Relaxed structures: Fm-3m RbF(100) on Pnma CaZrO3(001)

6 cells of RbF(100) on 2 of CaZrO3(001), with [011] along [010]; the film is strained by +1.2% and −2.7% in the plane and +0.6% along its normal. The learned potential PET-MAD placed the film on the substrate, for up to three pairs of terminations. DFT then relaxed up to 6 Å on each side of the interface, with the rest of the substrate held and the rest of the film rigid, and the same atoms of each slab alone.

The interface (28 Ca, 42 F, 84 O, 42 Rb and 28 Zr atoms), relaxed in r2SCAN+rVV10:
224
Lattice="0 7.9986 0 -11.5311 0 0 0 0 51.2" pbc="T T F"
O -9.502 0.068 6.629
O -3.737 0.068 6.629
O -9.501 3.935 6.631
O -3.736 3.935 6.631
O -5.988 6.001 6.82
O -0.222 6.001 6.82
Ca -8.358 6.002 7.138
Ca -2.593 6.002 7.138
Ca -8.416 2.001 7.352
O -6.036 2.001 7.418
Ca -2.65 2.001 7.352
O -0.271 2.001 7.418
Zr -11.254 4.067 7.457
Zr -5.488 4.067 7.457
Zr -11.253 7.933 7.457
Zr -5.488 7.933 7.457
O -7.439 4.366 8.559
O -1.674 4.366 8.559
O -7.438 7.634 8.56
O -1.673 7.634 8.56
O -10.501 4.343 9.263
O -4.735 4.343 9.263
O -10.501 7.654 9.261
O -4.735 7.654 9.261
O -8.932 2 9.584
O -3.167 2 9.584
Zr -8.607 0.001 10.191
Zr -2.842 0.001 10.191
Zr -8.607 3.998 10.191
Zr -2.842 3.998 10.191
Ca -6.085 5.999 10.174
Ca -0.319 5.999 10.174
Ca -11.206 2 10.349
Ca -5.441 2 10.349
O -8.41 5.999 10.804
O -2.644 5.999 10.804
O -6.944 0.486 11.346
O -1.178 0.486 11.346
O -6.945 3.514 11.347
O -1.179 3.514 11.347
O -9.799 0.454 11.911
O -4.034 0.454 11.911
O -9.799 3.545 11.911
O -4.034 3.545 11.911
O -11.292 5.999 12.41
O -5.527 5.999 12.41
Ca -8.346 2 12.932
Ca -2.581 2 12.932
Zr -5.766 0 13.007
Zr 0 0 13.007
Zr -5.766 3.999 13.007
Zr 0 3.999 13.007
Ca -8.95 5.999 13.082
Ca -3.185 5.999 13.082
O -6.004 2 13.604
O -0.239 2 13.604
O -7.497 4.454 14.104
O -1.732 4.454 14.104
O -7.497 7.544 14.104
O -1.732 7.544 14.104
O -10.38 4.454 14.697
O -4.615 4.454 14.697
O -10.38 7.544 14.697
O -4.615 7.544 14.697
O -8.887 2 15.196
O -3.122 2 15.196
Ca -6.067 5.999 15.718
Ca -0.302 5.999 15.718
Zr -8.648 0 15.793
Zr -2.883 0 15.793
Zr -8.648 3.999 15.793
Zr -2.883 3.999 15.793
Ca -11.229 2 15.868
Ca -5.464 2 15.868
O -8.409 5.999 16.39
O -2.644 5.999 16.39
O -6.916 0.454 16.89
O -1.151 0.454 16.89
O -6.916 3.545 16.89
O -1.151 3.545 16.89
O -9.799 0.454 17.483
O -4.034 0.454 17.483
O -9.799 3.545 17.483
O -4.034 3.545 17.483
O -11.292 5.999 17.982
O -5.527 5.999 17.982
Ca -8.346 2 18.504
Ca -2.581 2 18.504
Zr -5.766 0 18.579
Zr 0 0 18.579
Zr -5.766 3.999 18.579
Zr 0 3.999 18.579
Ca -8.95 5.999 18.654
Ca -3.185 5.999 18.654
O -6.004 2 19.177
O -0.239 2 19.177
O -7.497 4.454 19.675
O -1.732 4.454 19.675
O -7.497 7.544 19.675
O -1.732 7.544 19.675
O -10.362 4.505 20.237
O -4.607 4.499 20.244
O -4.592 7.516 20.263
O -10.36 7.563 20.263
O -8.871 1.99 20.772
O -3.159 1.986 20.781
Zr -2.938 4.016 21.35
Ca -0.256 6.069 21.328
Zr -8.624 0.008 21.365
Zr -2.879 0.006 21.367
Ca -11.196 1.928 21.399
Ca -5.489 1.988 21.449
Zr -8.668 4.008 21.368
Ca -6.026 6.019 21.372
O -8.375 5.995 21.976
O -2.584 5.978 21.987
O -1.028 0.328 22.391
O -6.839 0.368 22.445
O -1.215 3.355 22.41
O -6.926 3.505 22.446
O -9.947 3.57 22.929
O -4.157 3.658 22.977
O -9.788 0.312 23.062
O -4.028 0.304 23.06
O -11.364 5.922 23.766
O -5.607 5.981 23.785
Zr -0.283 3.897 24.033
Zr -5.914 0.041 24.235
Zr -0.163 0.026 24.214
Ca -8.863 2.062 24.233
Ca -3.094 2.075 24.19
Zr -5.997 3.973 24.194
Ca -8.941 6.215 24.172
Ca -3.177 6.16 24.189
O -11.214 2.034 24.836
O -5.468 2.003 24.762
O -7.804 4.168 25.038
O -1.962 4.191 25.042
O -1.914 0.001 25.066
O -7.613 7.985 25.243
F -10.355 7.275 25.818
F -4.72 7.391 26.008
F -5.149 4.301 26.239
Rb -6.816 2.044 27.188
Rb -7.165 5.788 27.179
Rb -2.868 0.982 27.43
Rb -11.04 5.085 27.441
Rb -2.93 5.162 27.476
Rb -10.866 1.304 27.618
F -8.973 3.403 27.912
F -1.314 3.096 28.039
F -1.12 7.128 28.098
F -6.877 1.243 30.298
F -6.884 5.354 30.368
F -3.193 1.291 30.517
Rb -8.841 3.302 30.512
Rb -5.035 3.294 30.534
F -3.179 5.255 30.538
F -10.71 1.248 30.593
Rb -1.146 3.274 30.601
F -10.726 5.317 30.56
Rb -8.86 7.282 30.553
Rb -4.983 7.281 30.555
Rb -1.175 7.276 30.638
Rb -10.78 1.284 33.351
Rb -6.936 1.284 33.351
Rb -3.092 1.284 33.351
F -8.858 3.284 33.351
F -5.014 3.284 33.351
F -1.17 3.284 33.351
Rb -10.78 5.284 33.351
Rb -6.936 5.284 33.351
Rb -3.092 5.284 33.351
F -8.858 7.283 33.351
F -5.014 7.283 33.351
F -1.17 7.283 33.351
F -10.78 1.284 36.161
F -6.936 1.284 36.161
F -3.092 1.284 36.161
Rb -8.858 3.284 36.161
Rb -5.014 3.284 36.161
Rb -1.17 3.284 36.161
F -10.78 5.284 36.161
F -6.936 5.284 36.161
F -3.092 5.284 36.161
Rb -8.858 7.283 36.161
Rb -5.014 7.283 36.161
Rb -1.17 7.283 36.161
Rb -10.78 1.284 38.971
Rb -6.936 1.284 38.971
Rb -3.092 1.284 38.971
F -8.858 3.284 38.971
F -5.014 3.284 38.971
F -1.17 3.284 38.971
Rb -10.78 5.284 38.971
Rb -6.936 5.284 38.971
Rb -3.092 5.284 38.971
F -8.858 7.283 38.971
F -5.014 7.283 38.971
F -1.17 7.283 38.971
F -10.776 1.29 41.81
F -6.932 1.29 41.81
F -3.089 1.29 41.81
Rb -8.849 3.292 41.777
Rb -5.005 3.292 41.777
Rb -1.162 3.292 41.777
F -10.776 5.29 41.81
F -6.932 5.29 41.81
F -3.089 5.29 41.81
Rb -8.849 7.291 41.777
Rb -5.005 7.291 41.777
Rb -1.162 7.291 41.777
F -8.858 3.284 44.539
F -5.015 3.284 44.539
F -1.171 3.284 44.539
F -8.858 7.283 44.539
F -5.015 7.283 44.539
F -1.171 7.283 44.539
Rb -10.78 1.285 44.596
Rb -6.936 1.285 44.596
Rb -3.092 1.285 44.596
Rb -10.78 5.285 44.596
Rb -6.936 5.285 44.596
Rb -3.092 5.285 44.596

The strained slab of Fm-3m RbF(100) alone (42 F and 42 Rb atoms), relaxed in r2SCAN+rVV10:
84
Lattice="0 7.9986 0 -11.5311 0 0 0 0 30.24" pbc="T T F"
Rb -10.783 1.283 6.684
Rb -6.939 1.283 6.684
Rb -3.096 1.283 6.684
F -8.861 3.283 6.742
F -5.018 3.283 6.742
F -1.174 3.283 6.742
Rb -10.783 5.282 6.684
Rb -6.939 5.282 6.684
Rb -3.096 5.282 6.684
F -8.861 7.282 6.742
F -5.018 7.282 6.742
F -1.174 7.282 6.742
F -10.784 1.284 9.476
F -6.94 1.284 9.476
F -3.096 1.284 9.476
Rb -8.861 3.283 9.507
Rb -5.017 3.283 9.507
Rb -1.174 3.283 9.507
F -10.784 5.283 9.476
F -6.94 5.283 9.476
F -3.096 5.283 9.476
Rb -8.861 7.282 9.507
Rb -5.017 7.282 9.507
Rb -1.174 7.282 9.507
Rb -10.782 1.282 12.311
Rb -6.939 1.282 12.311
Rb -3.095 1.282 12.311
F -8.861 3.282 12.311
F -5.017 3.282 12.311
F -1.173 3.282 12.311
Rb -10.782 5.282 12.311
Rb -6.939 5.282 12.311
Rb -3.095 5.282 12.311
F -8.861 7.281 12.311
F -5.017 7.281 12.311
F -1.173 7.281 12.311
F -10.782 1.282 15.121
F -6.939 1.282 15.121
F -3.095 1.282 15.121
Rb -8.861 3.282 15.121
Rb -5.017 3.282 15.121
Rb -1.173 3.282 15.121
F -10.782 5.282 15.121
F -6.939 5.282 15.121
F -3.095 5.282 15.121
Rb -8.861 7.281 15.121
Rb -5.017 7.281 15.121
Rb -1.173 7.281 15.121
Rb -10.782 1.282 17.931
Rb -6.939 1.282 17.931
Rb -3.095 1.282 17.931
F -8.861 3.282 17.931
F -5.017 3.282 17.931
F -1.173 3.282 17.931
Rb -10.782 5.282 17.931
Rb -6.939 5.282 17.931
Rb -3.095 5.282 17.931
F -8.861 7.281 17.931
F -5.017 7.281 17.931
F -1.173 7.281 17.931
Rb -8.852 3.289 20.737
Rb -5.008 3.289 20.737
Rb -1.165 3.289 20.737
Rb -8.852 7.289 20.737
Rb -5.008 7.289 20.737
Rb -1.165 7.289 20.737
F -10.779 1.288 20.77
F -6.935 1.288 20.77
F -3.091 1.288 20.77
F -10.779 5.287 20.77
F -6.935 5.287 20.77
F -3.091 5.287 20.77
F -8.861 3.282 23.499
F -5.018 3.282 23.499
F -1.174 3.282 23.499
F -8.861 7.281 23.499
F -5.018 7.281 23.499
F -1.174 7.281 23.499
Rb -10.783 1.283 23.556
Rb -6.939 1.283 23.556
Rb -3.095 1.283 23.556
Rb -10.783 5.282 23.556
Rb -6.939 5.282 23.556
Rb -3.095 5.282 23.556
